Relaxed structures: amorphous Al53Nb47 oxide

A learned potential made each cell by melting and quenching, and DFT then relaxed it at 0 K.

A cell of the glass, with its volume free (Al18Nb16O67), relaxed in r2SCAN+rVV10:
101
Lattice="10.5629 0 0 0 10.5629 0 0 0 10.5629" pbc="T T T"
Al 10.165 0.195 0.436
O 10.288 4.819 0.357
O 6.291 1.78 0.451
O 1.935 3.483 0.492
Al 8.596 5.141 0.493
O 1.024 7.148 0.484
O 5.348 9.651 0.51
O 3.489 1.044 1.005
O 8.446 10.366 1.016
Al 8.004 1.565 1.115
Nb 1.368 5.137 1.103
Nb 4.608 5.871 1.136
O 8.122 6.672 1.085
O 7.692 3.802 1.246
O 0.637 9.605 1.311
Al 2.3 10.183 1.268
Nb 7.986 8.49 1.49
O 9.896 1.616 1.582
O 4.409 7.462 1.996
Al 0.473 7.908 2.062
O 3.015 5.044 2.405
O 1.709 1.08 2.635
Al 6.646 3.561 2.648
O 5.555 5.09 2.608
O 0.347 6.109 2.631
O 9.423 8.375 2.596
Al 4.96 9.024 2.687
O 3.332 9.801 2.682
O 7.486 1.888 2.849
O 4.985 2.801 2.832
O 6.699 8.746 2.756
O 0.584 3.728 2.985
Nb 3.781 1.288 3.195
Nb 0.182 1.924 3.273
O 1.746 8.033 3.302
O 5.451 0.322 3.361
Al 4.037 4.204 3.598
O 7.408 4.285 4.099
O 3.151 2.764 4.323
Nb 7.189 0.794 4.413
O 9.297 0.9 4.369
Nb 0.585 5.277 4.392
O 4.614 8.589 4.52
Nb 2.429 9.051 4.633
O 3.124 0.375 4.858
O 7.229 7.172 4.878
O 0.882 1.899 5.112
O 4.672 4.912 5.124
Nb 6.563 5.428 5.235
O 7.923 9.703 5.219
O 2.225 5.28 5.278
O 10.522 6.858 5.252
O 0.716 9.57 5.279
O 10.1 4.134 5.382
O 6.986 2.037 5.696
Nb 6.161 8.52 5.726
Al 9.676 10.211 5.725
O 5.724 10.465 5.934
O 2.501 7.804 6.073
Nb 2.603 1.831 6.275
O 5.162 6.936 6.39
Al 10.518 2.742 6.467
Nb 3.471 6.073 6.633
O 4.407 2.234 6.711
O 7.319 5.049 6.821
Nb 0.299 7.437 7.019
O 10.198 0.925 7.113
O 9.466 8.879 7.095
O 1.566 3.062 7.196
O 2.253 0.418 7.418
Nb 5.887 1.219 7.362
O 6.671 8.605 7.623
O 9.293 3.162 7.687
O 9.749 6.201 7.776
O 7.693 0.511 7.855
O 3.96 4.814 7.858
Al 8.647 4.791 7.933
O 1.809 6.402 7.922
Al 8.287 9.417 8.368
Al 0.813 10.547 8.393
Al 9 1.551 8.475
O 6.212 2.842 8.473
O 1.092 8.746 8.456
O 4.026 7.766 8.609
O 5.233 0.06 8.763
Al 4.652 3.667 8.961
O 9.695 10.415 9.259
O 3.862 2.173 9.425
O 7.905 4.779 9.49
Nb 5.657 8.545 9.504
Nb 2.333 7.628 9.565
O 7.624 8.663 9.848
O 1.203 0.839 10.031
O 8.488 2.154 10.019
Al 6.963 3.31 10.117
Al 4.965 0.819 10.436
Al 2.446 2.03 10.391
O 5.341 4.329 10.446
O 5.687 6.973 10.437
O 2.988 5.891 10.508
O 2.827 9.125 10.496

A cell of the glass, with its volume free (Al18Nb16O67), relaxed in r2SCAN+rVV10:
101
Lattice="10.7614 0 0 0 10.7614 0 0 0 10.7614" pbc="T T T"
Nb 9.485 5.843 0.142
O 2.856 6.284 0.064
Al 5.233 10.051 0.222
Al 0.343 2.77 0.281
O 9.868 4.058 0.328
O 4.059 0.758 0.356
O 3.948 8.811 0.461
Nb 2.355 8.028 0.697
O 8.099 1.051 0.788
O 10.597 1.11 0.842
O 1.728 10.092 0.769
O 3.667 3.75 1.17
O 7.877 5.86 1.25
Al 4.452 2.156 1.374
O 0.234 6.232 1.392
O 5.949 10.323 1.781
O 0.939 3.198 1.917
O 6.061 2.471 1.989
O 10.036 9.423 2.224
Nb 0.503 10.718 2.187
Nb 7.683 1.745 2.497
Al 2.521 3.543 2.613
O 1.912 7.8 2.576
O 3.325 1.835 2.718
O 9.007 2.977 2.666
Nb 7.264 6.363 2.927
O 7.248 8.304 2.923
O 5.486 6.037 3.15
O 2.733 5.264 3.228
Nb 0.34 6.492 3.234
O 7.919 0.026 3.447
Al 10.659 3.016 3.43
O 9.41 7.242 3.469
Al 8.82 9.054 3.468
O 10.559 1.107 3.576
O 4.245 9.008 3.562
Nb 5.923 9.835 3.594
O 1.793 10.206 3.629
O 0.034 4.838 3.921
O 7.916 5.137 4.154
O 1.684 2.993 4.279
Al 3.835 1.803 4.386
O 4.424 3.467 4.438
Nb 2.569 8.732 4.421
O 5.384 0.774 4.459
Nb 4.093 5.311 4.557
O 7.368 2.455 4.712
O 1.094 7.438 4.943
O 9.384 9.437 5.116
O 6.622 9.156 5.214
O 10.132 2.794 5.362
O 3.832 7.146 5.391
Nb 9.79 0.875 5.47
Nb 7.255 4.182 5.712
O 5.788 5.263 5.742
O 3.131 1.098 5.81
Al 6.512 1.304 5.844
Nb 1.097 3.887 5.915
O 2.717 4.821 5.914
O 2.529 9.348 6.168
Al 8.014 9.413 6.254
O 8.055 0.477 6.357
O 0.214 0.404 6.594
O 0.145 5.471 6.616
Al 0.857 7.104 6.677
O 6.236 2.776 6.933
O 8.437 4.831 6.944
O 5.558 0.349 7.135
Al 3.939 7.43 7.148
Nb 3.483 0.018 7.274
O 1.366 2.927 7.425
O 2.306 6.937 7.722
O 10.238 7.637 7.691
O 4.452 9.031 7.733
O 7.473 8.778 7.76
Al 9.616 5.801 7.913
O 5.279 6.603 8.001
O 3.829 1.86 8.253
Al 6.057 9.622 8.319
Nb 5.808 2.029 8.702
Al 2.494 2.917 8.742
O 2.4 10.604 8.781
O 7.691 1.763 8.917
O 2.886 4.57 9.167
O 8.226 5.94 9.194
O 0.1 5.613 9.264
Al 1.835 6.108 9.286
Al 10.362 8.503 9.287
O 9.821 10.165 9.265
O 10.281 2.28 9.423
Nb 6.449 6.812 9.387
O 5.823 0.159 9.529
Nb 9.128 1.003 9.903
O 5.268 3.324 9.87
O 1.264 8.009 9.875
O 6.143 8.576 9.976
O 1.905 2.199 10.257
Al 2.468 0.518 10.402
Al 4.079 4.758 10.548
O 5.509 5.842 10.589
O 9.483 7.726 10.556
